Relaxed surfaces of Li3SbSe4 (Pmn21)

Miller indices refer to the conventional cell with roughly a = 8.3 Å, b = 7.2 Å, c = 6.8 Å. A slab's termination, or an adsorbate's site, needn't be the most stable one. Unless it was free, the lattice is the bulk crystal's, which may come from another functional.

A (010) slab (12 Li, 4 Sb and 16 Se atoms), relaxed in r2SCAN+rVV10:
32
Lattice="6.7323 0 0 0 8.3232 0 0 0 26.2429" pbc="T T F"
Se 4.102 2.127 7.003
Se 4.102 6.196 7.003
Li 6.545 2.067 7.57
Li 6.545 6.256 7.57
Sb 3.401 4.162 8.223
Se 0.893 4.162 8.285
Li 3.5 0 8.417
Se 0.889 0 8.503
Se 4.267 4.162 10.571
Li 0.107 4.162 10.686
Sb 0.019 0 10.841
Se 4.262 0 10.867
Li 3.397 2.156 11.808
Li 3.397 6.167 11.808
Se 0.851 2.028 12.01
Se 0.851 6.296 12.01
Se 4.217 2.134 14.233
Se 4.217 6.189 14.233
Li 0.031 2.005 14.435
Li 0.031 6.318 14.435
Se 0.896 4.162 15.376
Sb 3.386 4.162 15.402
Li 3.473 0 15.557
Se 0.901 0 15.672
Se 4.255 4.162 17.74
Li 0.134 4.162 17.826
Sb 0.035 0 18.02
Se 4.259 0 17.958
Li 3.179 2.094 18.673
Li 3.179 6.229 18.673
Se 0.736 2.034 19.24
Se 0.736 6.289 19.24

A (110) slab (12 Li, 4 Sb and 16 Se atoms), relaxed in r2SCAN+rVV10:
32
Lattice="6.7323 0 0 0 10.9618 0 0 0 24.0634" pbc="T T F"
Se 0.806 10.342 6.993
Se 4.167 7.578 7.484
Li 3.251 9.94 7.564
Li 6.614 8.173 7.816
Se 0.771 3.153 8.361
Li 3.28 3.16 8.559
Sb 0.054 0.847 8.839
Se 4.27 0.885 8.846
Se 0.905 6.877 9.676
Sb 3.401 6.969 9.755
Li 0.073 4.598 10.32
Se 4.242 4.687 10.291
Se 0.843 0.009 11.065
Li 3.401 10.952 11.062
Li 0.077 8.501 11.434
Se 4.241 8.579 11.456
Se 0.875 3.865 12.608
Li 3.444 3.943 12.63
Li 0.035 1.492 13.002
Se 4.209 1.473 12.999
Li 3.439 7.846 13.743
Se 0.876 7.757 13.773
Sb 0.035 5.475 14.308
Se 4.272 5.567 14.388
Se 0.904 0.598 15.217
Sb 3.42 0.635 15.224
Li 6.646 9.284 15.504
Se 4.138 9.291 15.703
Li 3.248 4.271 16.248
Li 6.617 2.504 16.499
Se 0.801 4.866 16.579
Se 4.172 2.102 17.07

A (120) slab (24 Li, 8 Sb and 32 Se atoms), relaxed in r2SCAN+rVV10:
64
Lattice="6.7323 0 0 0 18.1104 0 0 0 28.5177" pbc="T T F"
Se 4.146 4.537 7.029
Se 0.799 7.341 7.37
Li 6.585 5.029 7.523
Li 3.232 6.749 7.835
Se 4.104 0.838 8.683
Se 0.891 3.264 8.935
Sb 3.399 3.19 8.964
Li 6.549 1.061 9.2
Sb 0.051 8.178 9.572
Se 4.266 8.217 9.608
Se 0.769 10.52 9.826
Li 3.278 10.484 9.992
Se 4.112 15.143 10.314
Li 6.56 15.397 10.835
Li 3.499 17.628 10.829
Se 0.897 17.661 10.887
Li 0.096 4.233 11.144
Se 4.246 4.223 11.081
Li 3.403 6.612 11.372
Se 0.846 6.718 11.447
Li 0.079 11.349 12.125
Se 4.252 11.505 12.057
Se 0.903 13.711 12.282
Sb 3.398 13.838 12.288
Sb 0.022 0.494 13.025
Se 4.266 0.521 13.045
Li 3.412 2.879 13.038
Se 0.856 2.824 13.242
Se 4.21 7.555 13.62
Li 0.033 7.645 13.68
Li 3.467 10.051 14.049
Se 0.897 9.975 14.089
Se 4.263 14.77 14.429
Li 0.1 14.694 14.468
Li 3.399 17.1 14.838
Se 0.844 17.191 14.898
Se 4.223 3.811 15.275
Li 0.046 3.756 15.48
Se 0.9 6.113 15.473
Sb 3.389 6.141 15.492
Sb 0.032 10.907 16.229
Se 4.269 11.034 16.236
Li 3.445 13.396 16.392
Se 0.886 13.24 16.46
Li 0.037 0.023 17.145
Se 4.212 18.027 17.071
Se 0.88 2.412 17.437
Li 3.463 2.402 17.374
Se 4.264 7.084 17.631
Li 0.133 7.117 17.689
Li 3.194 9.349 17.683
Se 0.746 9.602 18.203
Li 6.644 14.262 18.526
Se 4.135 14.225 18.691
Se 0.9 16.529 18.909
Sb 3.417 16.568 18.945
Li 3.183 5.573 19.318
Sb 0.033 3.445 19.554
Se 4.258 3.371 19.582
Se 0.738 5.797 19.834
Li 6.598 17.997 20.683
Li 3.219 1.606 20.995
Se 4.165 17.404 21.148
Se 0.78 2.098 21.489
